Relaxed structures: amorphous La59Si36Al5 oxynitride with 21% N

A learned potential made each cell by melting and quenching, and DFT then relaxed it at 0 K.

A cell of the glass, with its volume free (Al2La23N13O48Si15), relaxed in r2SCAN+rVV10:
101
Lattice="11.4677 0 0 0 11.4677 0 0 0 11.4677" pbc="T T T"
O 3.212 4.583 0.165
O 10.677 6.003 0.243
Si 6.57 10.238 0.261
O 4.403 1.936 0.411
O 0.323 10.304 0.454
O 4.997 10.577 0.5
N 11.319 1.514 0.595
La 1.586 6.102 0.727
La 8.684 2.045 0.873
La 2.159 2.503 0.868
N 6.276 6.702 1.08
Si 11.186 0.034 1.392
O 2.644 0.043 1.505
La 4.924 4.63 1.617
La 8.695 6.122 1.575
O 9.53 11.293 1.578
O 9.566 8.391 1.809
O 7.117 9.986 1.789
O 6.631 2.896 2.322
Al 8.798 9.873 2.334
O 1.145 4.239 2.373
O 2.039 9.156 2.417
La 4.873 0.723 2.491
N 3.578 6.749 2.568
O 3.558 2.522 2.767
Si 1.907 10.801 2.822
N 0.389 0.058 2.971
La 5.658 8.005 3.01
Si 2.374 7.721 3.261
O 9.468 2.548 3.388
N 0.936 6.839 3.429
O 7.78 7.099 3.523
Si 0.494 5.167 3.611
N 10.215 5.246 3.552
Si 6.433 3.308 3.925
O 5.134 4.32 4.009
O 8.872 10.087 4.076
N 2.904 11.21 4.113
Si 9.359 3.955 4.237
La 2.024 2.202 4.322
La 10.092 7.718 4.39
O 5.24 10.053 4.405
N 7.692 4.324 4.568
O 3.123 8.426 4.629
O 6.287 1.92 4.759
La 10.173 0.672 4.862
Al 7.382 6.166 4.975
Si 3.679 9.995 4.968
N 1.047 4.409 5.068
O 5.768 6.82 5.253
La 3.778 5.831 5.389
O 9.921 3.619 5.795
La 7.192 10.608 5.787
O 8.607 6.781 6.049
O 0.254 10.737 6.035
O 0.378 1.965 6.103
Si 0.08 3.601 6.227
O 0.089 8.03 6.189
O 3.164 1.918 6.321
O 3.573 10.15 6.578
N 8.449 0.867 6.729
La 7.467 2.883 6.87
Si 11.153 9.459 6.863
O 9.53 9.572 6.921
O 4.451 4.276 7.078
Si 4.025 2.75 7.37
La 1.805 0.165 7.616
O 6.648 9.456 7.647
O 3.446 6.946 7.657
N 0.332 4.135 7.79
O 5.321 1.916 7.856
La 1.045 7.08 8.18
La 8.305 7.702 8.178
La 4.586 8.935 8.308
O 0.508 9.491 8.279
O 8.039 4.514 8.626
O 2.904 2.922 8.694
La 9.182 11.404 8.841
Si 1.475 3.783 8.926
O 10.336 6.86 9.018
O 0.162 0.629 9.3
La 4.181 5.404 9.39
O 3.465 10.891 9.374
O 1.801 5.242 9.574
O 9.101 9.37 9.709
La 10.139 4.667 9.774
N 6.562 6.391 9.755
Si 7.119 4.775 9.969
La 5.181 1.127 10.088
N 9.512 2.143 10.126
O 5.849 3.761 10.085
O 0.751 3.025 10.209
Si 11.117 1.717 10.396
O 4.384 7.674 10.578
O 1.451 7.894 10.592
O 6.656 8.894 10.815
O 7.237 0.101 11.028
Si 5.973 7.371 11.043
La 10.633 8.447 11.006
O 8.116 4.506 11.273
La 2.683 9.752 11.309

A cell of the glass, with its volume free (Al2La25N13O49Si14), relaxed in r2SCAN+rVV10:
103
Lattice="11.573 0 0 0 11.573 0 0 0 11.573" pbc="T T T"
O 0.597 7.75 0.018
O 3.881 3.155 0.372
O 4.141 7.623 0.361
O 8.196 4.07 0.513
O 2.273 5.439 0.591
Si 9.04 9.186 0.703
O 6.745 6.308 0.812
Si 3.875 1.544 0.858
La 0.155 11.493 0.856
N 2.208 1.217 1.078
O 10.13 2.256 1.247
N 9.781 7.7 1.225
La 4.615 5.24 1.394
La 6.613 0.061 1.498
Si 11.476 7.916 1.469
O 5.67 9.279 1.726
Si 4.238 8.519 1.783
O 3.06 9.619 1.774
La 10.047 4.835 1.879
O 0.699 3.948 1.97
Si 1.549 5.323 2.046
O 8.414 9.927 2.004
O 4.692 1.516 2.319
O 0.518 6.581 2.349
O 0.175 9.289 2.331
Si 9.595 1.79 2.729
La 7.456 7.545 2.749
O 7.975 1.504 2.871
O 10.54 0.508 3.039
O 4.049 7.54 3.129
O 2.65 5.07 3.199
N 8.684 5.667 3.408
N 5.704 5.432 3.464
La 2.81 2.408 3.552
O 9.817 3.043 3.762
La 2.008 9.765 4.002
La 9.688 10.207 4.085
La 7.243 3.789 4.256
O 2.151 0.514 4.435
Si 4.998 6.675 4.361
O 6.105 7.846 4.713
Si 9.479 6.115 4.852
O 5.081 2.58 5.009
O 11.011 5.494 5
N 9.377 7.81 5.12
O 7.616 10.419 5.144
O 0.064 10.147 5.319
La 1.832 5.735 5.501
La 5.858 0.284 5.578
O 4.033 10.42 5.712
N 4.165 6.393 5.819
O 8.619 5.115 5.913
O 1.871 8.128 5.899
La 10.475 3.224 6.128
N 2.658 3.354 6.057
O 8.091 2.406 6.378
Si 4.304 3.043 6.419
La 7.571 8.437 6.497
La 2.145 0.432 6.723
La 11.213 8.429 6.781
La 3.926 8.653 7.093
O 4.302 1.608 7.306
Si 4.85 5.864 7.329
N 5.178 4.188 7.362
N 0.521 1.977 7.457
O 6.876 0.326 7.645
Al 1.715 3.392 7.724
N 0.812 4.993 7.661
Si 7.959 1.561 7.784
N 6.237 6.797 7.765
La 7.685 4.849 8.026
O 10.141 6.42 8.126
O 9.102 8.976 8.3
O 0.204 10.864 8.312
N 9.33 0.922 8.498
O 9.92 3.861 8.488
O 3.755 6.467 8.511
O 2.687 10.148 8.527
Al 11.138 0.951 8.644
Si 10.996 5.098 8.599
O 7.292 2.604 8.918
O 0.767 8.373 8.978
Si 1.196 9.941 9.195
O 2.6 3.309 9.282
O 5.454 9.487 9.341
La 7.893 10.621 9.489
La 4.915 2.668 9.589
La 1.95 6.483 10.059
La 5.985 7.487 10.141
La 10.045 7.635 10.114
O 11.397 5.286 10.211
O 8.164 5.977 10.19
O 11.422 1.422 10.371
La 9.139 2.312 10.628
O 5.955 4.672 10.62
O 1.39 10.384 10.719
La 3.747 10.307 10.899
O 7.865 8.775 11.182
O 7.89 0.526 11.29
N 4.807 0.695 11.284
La 1.403 3.039 11.287
O 10.058 10.049 11.342
Si 7.329 5.192 11.35

A cell of the glass, with its volume free (Al2La22N12O46Si14), relaxed in r2SCAN+rVV10:
96
Lattice="11.287 0 0 0 11.287 0 0 0 11.287" pbc="T T T"
O 2.76 10.305 0.173
O 5.257 1.576 0.264
La 7.45 0.787 0.439
O 7.475 6.543 0.942
La 8.8 8.605 0.911
La 10.525 2.641 1.291
La 3.019 8.189 1.317
O 0.28 9.31 1.372
O 1.854 5.913 1.486
La 3.49 0.708 1.556
O 9.154 4.691 1.728
O 9.485 10.814 1.73
La 4.169 4.68 1.913
O 4.748 9.772 1.891
O 0.648 0.649 1.965
Si 8.161 5.883 2.259
Si 11.047 10.571 2.253
O 8.581 1.966 2.509
O 4.23 6.718 2.62
O 3.218 2.624 2.883
O 7.234 9.192 2.947
O 9.2 6.983 2.982
La 0.286 5.879 3.148
Si 5.778 9.919 3.134
O 6.082 0.277 3.163
N 11.265 3.602 3.281
N 7.116 5.338 3.424
O 2.539 8.742 3.865
O 10.876 10.437 3.888
La 8.387 0.071 3.978
O 3.162 0.094 4.078
La 1.292 1.934 4.134
La 8.997 3.655 4.155
O 4.612 4.468 4.277
Si 6.137 4.883 4.714
N 5.074 9.406 4.7
Si 3.35 9.885 4.693
La 4.809 1.981 4.835
La 3.819 6.814 4.931
O 1.6 5.826 5.02
La 7.737 7.489 4.971
O 6.764 3.42 5.211
O 9.22 1.715 5.295
O 7.616 9.734 5.698
N 6.098 6.042 5.933
O 2.797 2.264 6.086
La 11.224 9.569 6.081
N 5.865 0.317 6.234
O 9.314 5.5 6.242
Si 6.025 9.909 6.201
N 2.803 9.801 6.343
O 0.292 2.23 6.451
O 9.458 8.051 6.786
Al 9.965 1.553 6.85
La 1.321 5.542 7.25
O 0.963 7.945 7.235
O 10.024 11.098 7.186
Si 1.708 2.13 7.277
N 3.319 6.903 7.387
La 7.356 4.03 7.478
Si 9.275 6.573 7.512
O 5.442 2.536 7.621
Si 2.517 8.366 7.574
N 5.905 9.124 7.718
O 1.628 0.555 7.84
Si 5.658 0.921 7.764
Si 2.885 10.775 7.766
N 9.182 2.547 8.143
O 4.125 0.418 8.327
N 1.887 3.246 8.52
O 10.606 6.301 8.521
N 7.947 6.39 8.502
La 8.274 9.895 8.486
La 5.438 6.841 8.592
N 2.569 9.521 8.845
O 6.595 0.527 9.023
Si 9.53 1.836 9.589
O 6.22 4.471 9.588
O 10.635 8.827 9.655
La 4.435 2.967 9.793
Si 10.979 7.247 9.871
O 9.241 0.283 9.988
O 11.191 1.802 9.99
Si 1.251 2.788 10.021
O 1.248 6.811 10.135
La 4.92 9.941 10.16
La 0.84 10.594 10.351
La 8.322 5.126 10.549
O 4.547 7.864 10.597
O 8.804 2.673 10.831
O 2.298 1.88 10.867
O 0.658 4.07 10.875
O 3.389 4.751 10.868
O 7.345 9.786 10.878
Al 1.791 5.425 11.091
O 10.034 6.76 11.09

A cell of the glass, with its volume free (Al2La23N13O46Si14), relaxed in r2SCAN+rVV10:
98
Lattice="11.3944 0 0 0 11.3944 0 0 0 11.3944" pbc="T T T"
O 0.84 0.51 0.102
O 3.724 9.708 0.103
O 6.443 10.438 0.327
O 5.426 4.224 0.375
O 4.883 7.389 0.421
La 2.235 5.269 0.503
Al 4.806 10.997 0.619
O 9.196 4.995 0.716
O 0.088 6.182 0.655
O 2.324 7.683 1.033
O 9.289 2.453 1.09
Si 3.787 8.387 1.115
La 0.175 8.523 1.058
La 8.37 0.143 1.233
La 6.802 5.837 1.217
O 2.928 2.923 1.668
La 5.514 2.572 1.943
O 7.977 8.002 1.873
La 0.369 1.997 2.011
Si 9.087 3.825 2.002
O 4.46 0.114 2.252
N 7.564 4.105 2.651
O 3.967 8.833 2.663
O 9.922 0.551 2.867
O 6.974 0.928 2.892
O 10.427 3.801 2.939
O 10.578 9.356 3.034
N 2.461 5.216 3.145
Si 2.852 3.579 3.221
O 6.082 6.941 3.212
O 0.944 11.268 3.168
Si 7.193 8.162 3.302
O 6.811 9.739 3.402
Al 5.763 11.112 3.365
Si 10.822 10.858 3.701
O 4.327 3.219 3.894
O 1.651 2.73 3.967
La 3.893 6.915 4.165
La 2.804 10.464 4.161
O 7.91 7.827 4.739
La 0.406 4.724 4.765
O 9.894 5.843 4.775
O 1.82 8.334 4.907
N 5.024 0.05 4.989
La 7.751 4.984 5
La 10.206 8.137 5.204
N 10.396 10.951 5.323
La 8.093 0.365 5.365
O 5.51 5.87 5.812
O 4.767 8.805 5.787
N 7.256 2.714 6.001
La 4.782 2.25 6.074
O 2.11 0.119 6.238
Si 5.146 10.316 6.272
Si 1.86 7.823 6.483
N 2.912 6.477 6.577
O 0.418 3.409 6.844
O 0.414 7.022 6.764
O 6.726 10.327 6.763
La 0.087 1.095 6.92
Si 4.367 5.735 6.965
La 6.953 7.908 7.11
O 4.002 4.168 7.288
O 9.29 8.525 7.252
O 8.24 5.921 7.372
N 1.965 9.086 7.626
Si 2.563 10.726 7.645
Si 7.547 2.455 7.677
N 4.265 10.826 7.658
N 8.435 0.964 7.789
O 5.952 2.141 8.256
La 1.604 4.924 8.271
O 4.984 6.349 8.355
N 8.052 3.651 8.797
Si 8.495 5.294 8.85
La 10.863 8.068 8.754
N 1.892 0.188 8.971
O 5.939 8.86 9.143
Si 9.043 0.206 9.203
N 10.681 0.548 9.244
La 6.128 11.286 9.152
La 3.618 8.176 9.292
La 5.52 4.239 9.48
N 10.115 5.438 9.545
O 8.583 10.074 9.591
O 1.852 6.685 9.671
O 3.115 4.021 9.916
O 7.435 6.036 9.946
Si 0.597 11.192 10.025
La 9.976 2.899 10.257
O 8.292 1.045 10.444
O 0.345 9.61 10.375
La 2.662 1.931 10.669
La 7.383 8.436 10.828
O 4.8 1.078 11.06
O 9.705 7.611 11.052
Si 10.131 6.012 11.162
O 0.682 3.353 11.259

A cell of the glass, with its volume free (Al2La24N12O49Si14), relaxed in r2SCAN+rVV10:
101
Lattice="11.4671 0 0 0 11.4671 0 0 0 11.4671" pbc="T T T"
O 1.361 2.46 0.066
N 2.922 7.898 0.372
O 8.645 1.204 0.534
O 6.971 10.798 0.513
O 10.658 4.37 0.585
La 9.588 7.024 0.747
La 3.35 1.119 0.898
O 7.518 4.762 0.935
O 5.258 9.083 1.124
La 5.558 6.468 1.245
La 10.717 1.882 1.31
Al 7.311 9.179 1.318
N 0.183 10.832 1.292
La 1.635 5.385 1.429
O 9.116 9.528 1.55
O 3.864 4.953 1.685
O 6.128 2.693 1.851
O 0.247 7.068 2.212
O 7.565 7.545 2.156
Si 7.234 3.902 2.31
La 1.802 9.111 2.269
Si 10.331 10.351 2.256
Si 4.96 9.472 2.742
La 7.262 0.672 2.826
O 8.527 2.966 2.767
N 3.81 10.714 2.914
O 6.548 9.861 3.001
O 9.665 0.206 3.054
O 2.735 2.109 3.203
N 4.533 7.87 3.172
O 0.108 2.578 3.412
N 6.521 4.95 3.401
O 10.876 9.445 3.552
La 4.436 4.037 3.729
O 1.773 4.559 3.844
Si 1.565 2.918 4.076
La 7.56 6.863 4.246
O 5.632 1.78 4.428
Si 3.656 7.654 4.547
O 2.043 8.017 4.501
O 9.611 5.661 4.57
La 11.143 7.283 4.579
La 9.698 3.393 4.706
La 3.45 0.412 4.937
O 3.814 6.187 5.223
O 7.712 11.368 5.179
La 10.054 10.842 5.382
O 4.109 9.064 5.48
N 1.901 2.634 5.722
O 0.999 10.957 5.747
Si 6.19 2.415 5.84
O 7.659 3.134 5.897
N 6.353 7.467 6.114
O 9.186 8.515 6.144
O 5.078 3.583 6.166
O 10.216 1.736 6.306
La 2.14 5.064 6.405
Si 5.217 8.59 6.633
Si 7.033 11.259 6.648
O 0.53 6.746 6.742
La 1.993 9.192 6.943
N 6.154 1.185 7.046
Al 7.653 8.436 7.059
N 6.264 9.853 7.15
La 0.815 1.272 7.375
O 8.511 11.189 7.598
O 3.136 11.4 7.584
La 5.924 5.625 7.661
O 4.133 7.915 7.654
La 8.455 2.283 8.088
O 3.687 4.965 8.111
O 10.816 9.986 8.224
La 4.234 2.635 8.272
La 10.407 7.496 8.59
O 6.425 3.59 8.69
N 7.671 7.631 8.656
Si 9.675 10.995 8.781
O 2.018 2.645 8.941
O 10.39 0.949 9.03
O 1.519 8.334 8.954
La 4.946 11.044 9.237
O 11.325 3.737 9.565
La 3.203 6.834 9.652
O 7.204 0.881 9.822
Si 6.561 7.784 9.937
N 5.135 8.82 10.042
O 9.739 5.834 10.068
O 5.744 6.286 10.097
O 8.886 3.334 10.165
Si 1.355 3.426 10.194
O 9.033 10.538 10.208
O 4.578 1.831 10.503
Si 10.102 4.33 10.509
La 0.789 9.943 10.527
O 1.995 4.87 10.572
O 10.836 8.227 10.742
La 6.641 3.089 10.936
Si 8.005 0.098 11.009
N 3.269 10.606 11.127
O 7.421 8.064 11.302
Si 4.072 9.114 11.381

A cell of the glass, with its volume free (Al2La23N13O48Si15), relaxed in r2SCAN+rVV10:
101
Lattice="11.4197 0 0 0 11.4197 0 0 0 11.4197" pbc="T T T"
O 7.006 6.245 0.019
Si 1.376 10.951 0.232
N 0.392 0.919 0.417
O 9.446 10.559 0.403
O 4.465 2.754 0.596
La 9.476 1.888 0.773
La 1.991 7.402 0.833
La 6.218 4.388 0.974
Si 7.928 10.263 1.032
O 2.11 5.149 1.146
O 10.718 8.596 1.429
O 4.403 7.614 1.514
O 2.003 10.288 1.589
N 7.619 0.401 1.684
O 10.973 3.912 1.89
O 8.367 4.075 1.878
O 9.852 6.355 2.138
O 7.833 9.036 2.052
O 5.115 0.231 2.486
Si 9.711 4.737 2.51
Si 10.748 7.651 2.781
La 0.644 0.666 2.935
O 5.861 5.379 2.943
O 2.093 2.368 3.038
Al 4.795 6.751 3.014
Si 6.664 0.602 3.065
N 0.953 7.294 3.053
La 3.88 9.783 3.05
La 1.57 4.495 3.29
O 6.498 2.204 3.463
O 3.241 6.355 3.733
O 5.364 8.066 4.041
O 2.461 11.367 4.031
La 4.009 1.778 4.113
O 10.269 1.929 4.121
N 9.601 4.69 4.191
N 10.095 8.132 4.278
La 7.646 8.566 4.316
Si 1.984 7.202 4.392
N 7.044 11.039 4.427
La 7.106 4.274 4.673
Si 10.123 3.287 5.002
O 2.677 8.554 5.009
O 11.169 10.657 5.052
O 3.105 3.824 5.286
O 1.375 6.232 5.535
Si 10.517 9.23 5.529
O 5.254 5.599 5.597
O 0.064 3.778 5.719
La 9.013 0.557 5.818
N 4.465 11.142 5.791
Si 6.137 10.857 5.927
O 5.424 3.01 5.979
La 10.504 6.181 6.008
O 8.949 3.006 6.141
Si 4.419 4.316 6.119
O 7.937 6.409 6.191
O 9.072 9.573 6.232
La 2.037 10.613 6.155
La 4.682 7.781 6.38
O 6.398 9.256 6.388
O 0.016 8.522 6.689
N 6.935 0.312 7.191
O 2.156 1.261 7.361
La 1.654 3.662 7.445
La 4.681 1.245 7.749
N 4.092 4.518 7.751
Si 7.924 6.318 7.829
O 9.792 0.355 8.134
O 7.175 4.897 8.331
O 9.519 6.1 8.255
O 2.358 9.787 8.402
La 8.018 10.039 8.533
O 4.277 7.113 8.594
O 7.292 7.573 8.647
La 8.902 2.804 8.766
O 11.306 2.827 8.797
Al 5.606 4.311 8.859
N 1.82 5.714 8.919
Si 3.493 5.701 8.938
La 0.713 7.848 8.996
La 0.524 0.69 9.107
O 4.799 10.646 9.36
N 5.454 2.639 9.596
Si 3.313 10.063 9.706
O 2.608 2.899 9.932
O 9.689 8.536 10.199
N 4.458 5.021 10.272
O 8.019 1.507 10.485
Si 4.07 3.283 10.512
O 3.327 8.724 10.613
O 2.651 11.308 10.593
O 9.63 3.916 10.677
La 5.576 7.803 10.692
N 0.535 9.757 10.735
La 0.775 4.194 10.94
La 9.228 6.257 10.871
O 0.145 6.541 10.933
O 6.958 9.971 11.122
La 5.86 0.784 11.206
Si 10.468 9.347 11.388
